Relaxed surfaces of SnO13Si2Al2Ti2 (P312)

Miller indices refer to the conventional cell with roughly a = 4.8 Å, c = 10.9 Å. A slab's termination, or an adsorbate's site, needn't be the most stable one. Unless it was free, the lattice is the bulk crystal's, which may come from another functional.

A (11-20) slab (10 Al, 65 O, 10 Si, 5 Sn and 10 Ti atoms), relaxed in r2SCAN:
100
Lattice="8.4303 0 0 0 10.8792 0 0 0 27.5539" pbc="T T F"
O 6.581 1.465 7.898
O 2.76 7.36 7.933
O 3.286 0.183 8.014
O 0.822 1.749 7.977
O 3.949 2.627 8.032
O 5.457 7.334 8.01
O 8.217 8.55 8.013
Sn 5.057 0.632 8.664
Si 4.099 6.925 8.74
Ti 1.392 8.228 8.748
Al 6.697 8.258 8.722
Ti 2.346 1.584 8.765
O 3.999 5.323 8.847
Al 7.823 2.061 8.966
Si 4.08 3.772 9.181
O 5.81 9.687 9.429
O 2.098 9.507 9.666
O 8.237 3.479 9.888
O 2.732 3.293 9.984
O 5.45 3.514 10.03
O 4.056 7.671 10.265
O 6.999 7.555 10.397
O 7.137 1.149 10.458
O 4.294 1.223 10.533
O 1.201 7.352 10.505
O 1.53 1.151 10.56
Al 2.67 8.603 11.154
Ti 5.496 8.88 11.16
Ti 5.634 2.241 11.349
Si 8.248 6.985 11.306
Si 8.315 3.851 11.428
Al 2.709 2.288 11.461
Sn 0.067 0.131 11.554
O 8.188 5.431 11.593
O 4.073 9.716 11.91
O 6.914 9.716 12.042
O 1.4 9.605 12.084
O 1.259 3.309 12.21
O 7.051 3.229 12.312
O 4.099 3.235 12.367
O 2.827 7.546 12.81
O 8.258 7.636 12.811
O 5.502 7.635 12.864
O 2.663 1.208 12.992
O 5.631 1.193 13.017
O 8.353 1.203 13.228
Al 6.909 8.661 13.648
Si 4.175 7.049 13.654
Ti 1.357 8.627 13.678
Sn 4.161 0 13.777
O 4.216 5.44 13.777
Al 6.909 2.218 13.906
Ti 1.357 2.253 13.876
Si 4.175 3.831 13.9
O 8.353 9.676 14.326
O 5.631 9.686 14.537
O 2.663 9.672 14.562
O 5.502 3.245 14.69
O 8.258 3.243 14.743
O 2.827 3.333 14.744
O 4.099 7.644 15.187
O 7.051 7.65 15.241
O 1.259 7.57 15.344
O 6.914 1.163 15.511
O 1.4 1.275 15.47
O 4.073 1.163 15.644
O 8.188 5.448 15.961
Sn 0.067 10.748 16
Si 8.315 7.028 16.126
Al 2.709 8.592 16.093
Si 8.248 3.894 16.248
Ti 5.634 8.638 16.205
Ti 5.496 1.999 16.393
Al 2.67 2.276 16.4
O 1.201 3.527 17.049
O 1.53 9.728 16.994
O 4.294 9.657 17.021
O 7.137 9.73 17.096
O 6.999 3.324 17.156
O 4.056 3.208 17.289
O 5.45 7.365 17.524
O 2.732 7.586 17.57
O 8.237 7.4 17.666
O 2.098 1.372 17.888
O 5.81 1.192 18.125
Si 4.08 7.107 18.373
Al 7.823 8.818 18.588
O 3.999 5.557 18.707
Al 6.697 2.621 18.832
Ti 1.392 2.651 18.806
Si 4.099 3.954 18.814
Ti 2.346 9.295 18.789
Sn 5.057 10.247 18.89
O 8.217 2.329 19.54
O 5.457 3.545 19.544
O 3.949 8.252 19.522
O 3.286 10.696 19.54
O 2.76 3.519 19.621
O 0.822 9.13 19.576
O 6.581 9.414 19.656

A (11-22) slab (10 Al, 65 O, 10 Si, 5 Sn and 10 Ti atoms), relaxed in r2SCAN:
100
Lattice="8.4303 0 0 0 11.9183 0 0 0 26.8377" pbc="T T F"
O 8.409 8.398 6.956
O 2.908 7.296 7.395
O 5.617 7.399 7.424
Al 6.882 8.515 7.716
Ti 1.577 8.494 7.753
O 6.119 10.111 7.87
O 2.304 10.056 7.961
Si 4.271 7.325 8.276
Sn 0.009 0.106 8.814
O 4.721 3.187 8.931
O 4.268 5.885 9.049
O 4.176 8.619 9.341
O 7.13 8.51 9.554
Ti 5.662 10.089 9.564
O 8.301 2.191 9.691
O 1.327 8.448 9.687
Al 2.811 9.9 9.744
O 5.487 2.219 9.759
O 2.622 1.746 9.912
Si 4.356 4.548 9.881
O 4.169 11.22 9.893
O 1.481 11.154 10.162
O 6.96 11.286 10.176
Ti 1.446 2.955 10.374
Al 7.012 3.215 10.449
Si 8.384 8.381 10.592
O 2.906 4.363 10.651
O 8.364 4.474 10.708
O 5.713 4.525 10.786
Sn 4.123 1.016 11.055
O 8.328 7.013 11.417
O 2.915 9.581 11.678
O 8.36 9.598 11.688
O 5.583 9.635 11.761
Si 8.396 5.52 11.982
Al 6.998 10.866 11.979
Ti 1.401 10.989 11.959
O 6.94 2.702 12.172
O 1.456 2.758 12.18
O 4.176 2.807 12.248
O 5.653 0.306 12.275
O 8.408 0.263 12.263
O 2.749 0.281 12.433
Al 2.793 4.086 12.571
Ti 5.574 3.912 12.739
Si 4.235 9.382 12.657
O 1.371 5.298 12.817
O 4.162 5.345 12.979
O 7.101 5.264 12.978
Sn 8.409 1.988 13.419
O 4.223 7.947 13.419
O 4.162 10.548 13.859
O 7.101 10.629 13.86
O 1.371 10.596 14.021
Ti 5.574 0.063 14.098
Si 4.235 6.511 14.181
Al 2.793 11.808 14.266
O 2.749 3.695 14.405
O 4.176 1.169 14.59
O 5.653 3.669 14.563
O 8.408 3.713 14.575
O 1.456 1.218 14.658
O 6.94 1.273 14.666
Ti 1.401 4.905 14.878
Al 6.998 5.027 14.859
Si 8.396 10.374 14.855
O 5.583 6.259 15.076
O 8.36 6.295 15.15
O 2.915 6.313 15.159
O 8.328 8.881 15.421
Sn 4.123 2.959 15.783
O 5.713 11.369 16.052
O 8.364 11.42 16.13
Si 8.384 7.513 16.246
O 2.906 11.53 16.187
Al 7.012 0.76 16.388
Ti 1.446 1.02 16.464
O 6.96 4.608 16.662
O 1.481 4.74 16.675
O 2.622 2.23 16.926
O 4.169 4.674 16.945
Si 4.356 11.346 16.957
O 5.487 1.756 17.078
O 8.301 1.785 17.147
Al 2.811 5.994 17.093
O 1.327 7.446 17.151
Ti 5.662 5.804 17.274
O 7.13 7.384 17.284
O 4.176 7.275 17.496
O 4.268 10.009 17.789
O 4.721 0.789 17.907
Sn 0.009 3.869 18.024
Si 4.271 8.569 18.561
O 2.304 5.838 18.877
O 6.119 5.783 18.968
Ti 1.577 7.4 19.084
Al 6.882 7.379 19.122
O 5.617 8.495 19.413
O 2.908 8.597 19.443
O 8.409 7.496 19.881

A (11-21) slab (10 Al, 65 O, 10 Si, 5 Sn and 10 Ti atoms), relaxed in r2SCAN with the first 35 atoms held:
100
Lattice="8.4303 0 0 -4.2151 11.148 0 0 0 26.7427" pbc="T T F"
O 4.185 2.076 11.2
Si 0 4.811 11.345
Ti 5.62 3.128 11.722
Al 2.81 3.294 11.685
O -0.052 8.798 12.052
O 2.89 8.809 12.1
Sn 0 1.063 12.184
O 1.377 4.445 12.181
O -2.839 8.829 12.187
O -1.325 4.464 12.268
O 4.163 4.475 12.316
Ti 1.405 10.145 12.646
Al -1.405 9.979 12.683
Si 4.215 8.462 13.022
O 4.185 0.049 13.167
O 1.483 0.067 13.249
O 6.977 0.078 13.299
O 2.762 2.578 13.444
O 4.215 6.902 13.371
O 5.698 2.589 13.494
O -0.03 2.608 13.575
Si 4.215 5.342 13.72
Ti 1.405 3.66 14.097
Al -1.405 3.825 14.06
O 4.163 9.33 14.427
O -1.325 9.34 14.475
Sn 4.215 1.594 14.559
O 2.89 4.995 14.643
O 5.592 4.976 14.556
O 1.377 9.36 14.562
O -0.052 5.006 14.691
Ti -2.81 10.676 15.021
Al 2.81 10.51 15.058
Si 0 8.994 15.397
O -0.03 0.58 15.542
O -0.012 8.61 7.2
Sn 7.266 0.606 7.303
O 2.903 7.444 7.357
O 5.592 7.505 7.387
O 3.15 3.5 7.851
Al -1.579 8.52 7.94
Ti 1.578 8.478 7.983
Si 4.272 7.291 8.263
O 0.007 2.054 8.39
O -2.448 9.984 8.396
O 2.429 10.006 8.43
O 5.904 1.42 8.673
O 2.826 1.154 8.771
O 4.267 5.807 8.835
Si 4.017 4.247 8.993
Ti 1.792 2.565 9.052
Al 7.085 2.777 9.399
O 5.489 3.747 9.643
O 4.163 8.33 9.567
O -1.281 8.167 9.712
O 1.356 8.179 9.837
Sn 4.378 0.639 9.857
O -0.166 4.078 9.91
O 2.817 3.999 10.086
Ti -2.735 9.718 10.112
Al 2.863 9.452 10.277
Si -0.031 7.886 10.714
O 4.182 10.718 10.662
O 1.501 10.621 10.83
O -1.34 10.654 10.892
O 1.464 2.078 10.995
O 6.966 2.019 11.071
O 0.029 6.386 11.16
O 0.023 7.427 15.614
O 2.75 0.64 15.719
O 5.67 0.623 15.652
O 7.022 3.14 15.841
O 1.438 3.085 15.896
Si -0.031 5.909 16.048
O 4.157 3.082 16.064
Al 2.778 4.276 16.539
Ti 5.627 4.152 16.622
O -2.704 9.733 16.77
O -0.027 9.779 16.816
Sn -0.002 2.049 16.895
O 1.322 5.581 16.929
O 2.925 9.961 16.881
O -1.32 5.659 17.013
O 4.098 5.493 17.203
Al -1.339 10.97 17.356
Ti 5.689 0.221 17.467
Si 4.337 9.581 17.631
O 6.971 1.346 18.029
O 1.298 0.686 18.132
O 2.202 3.629 18.239
O 4.155 8.104 18.164
O 4.168 0.611 18.274
O 5.992 3.807 18.29
Si 4.201 6.513 18.54
Ti 1.541 5.14 18.82
Al -1.609 5.276 18.797
O -3.703 10.76 18.789
O 5.57 6.308 19.332
O 2.858 6.253 19.415
O -0.081 5.133 19.558

A (2-1-12) slab (10 Al, 65 O, 10 Si, 5 Sn and 10 Ti atoms), relaxed in r2SCAN with the first 54 atoms held:
100
Lattice="8.4303 0 0 0 11.9183 0 0 0 28.3931" pbc="T T F"
O 1.483 11.365 11.717
O 6.977 11.386 11.67
O 5.592 1.719 11.773
O 4.185 11.331 11.793
O 2.89 1.683 11.855
O 8.379 1.663 11.9
O 4.215 3.971 11.975
Sn 0 9.931 11.975
O 2.89 6.26 12.096
O 8.379 6.28 12.051
O 5.592 6.224 12.177
O 1.483 8.496 12.234
O 4.185 8.53 12.157
O 6.977 8.475 12.281
Si 4.215 5.431 12.628
Ti 5.62 11.863 12.84
Al 2.81 0.1 12.909
Al 7.025 6.849 13.263
Ti 1.405 7.004 13.332
Si 0 1.518 13.544
O 2.762 10.393 13.891
O 5.698 10.372 13.938
O 1.377 0.725 13.994
O 8.4 10.337 14.014
O 4.163 0.669 14.121
O 7.105 0.689 14.076
O 0 2.978 14.197
Sn 4.215 8.937 14.197
O 4.163 5.287 14.272
O 7.105 5.266 14.317
O 1.377 5.23 14.399
O 8.4 7.536 14.379
O 2.762 7.481 14.502
O 5.698 7.502 14.455
Si 0 4.437 14.849
Ti 1.405 10.869 15.061
Al 7.025 11.024 15.13
Al 2.81 5.855 15.484
Ti 5.62 6.011 15.553
Si 4.215 0.524 15.765
O 6.977 9.399 16.112
O 4.185 9.344 16.236
O 1.483 9.378 16.16
O 5.592 11.65 16.216
O 2.89 11.613 16.297
O 8.379 11.593 16.342
O 4.215 1.984 16.418
Sn 0 7.943 16.418
O 2.89 4.273 16.539
O 8.379 4.293 16.494
O 5.592 4.236 16.62
O 4.185 6.542 16.6
O 1.483 6.508 16.676
O 6.977 6.487 16.723
O 4.225 2.168 7.409
O 7.272 3.087 7.675
Ti 5.718 2.202 8.416
Al 2.97 2.082 8.64
Si 8.2 3.399 9.014
O 1.289 2.627 9.052
O 2.791 0.417 9.306
O 5.683 0.529 9.287
O 0.012 4.896 9.562
O 8.346 0.34 9.677
O 4.199 2.761 9.759
O 3.002 9.308 9.797
Sn 4.203 10.859 9.847
O 5.725 9.542 9.936
O 7.053 2.7 9.964
O 1.373 7.136 10.015
O 7.036 7.1 9.99
Si 0.019 6.348 10.367
Ti 1.284 0.875 10.529
Al 6.987 1.068 10.691
Al 2.64 8.015 10.96
Ti 5.77 8.075 10.964
Si 4.217 2.509 11.392
Si 4.217 3.446 17.001
Ti 5.77 9.799 17.429
Al 2.64 9.859 17.433
Al 6.987 4.887 17.702
Ti 1.284 5.08 17.864
Si 0.019 11.526 18.027
O 7.053 3.255 18.429
O 1.373 10.738 18.378
O 7.036 10.774 18.403
Sn 4.203 7.014 18.546
O 5.725 8.332 18.457
O 4.199 3.195 18.634
O 3.002 8.565 18.597
O 8.346 5.615 18.716
O 0.012 1.059 18.832
O 5.683 5.427 19.106
O 2.791 5.538 19.087
O 1.289 3.328 19.341
Si 8.2 2.557 19.379
Al 2.97 3.874 19.753
Ti 5.718 3.754 19.977
O 7.272 2.868 20.718
O 4.225 3.787 20.984
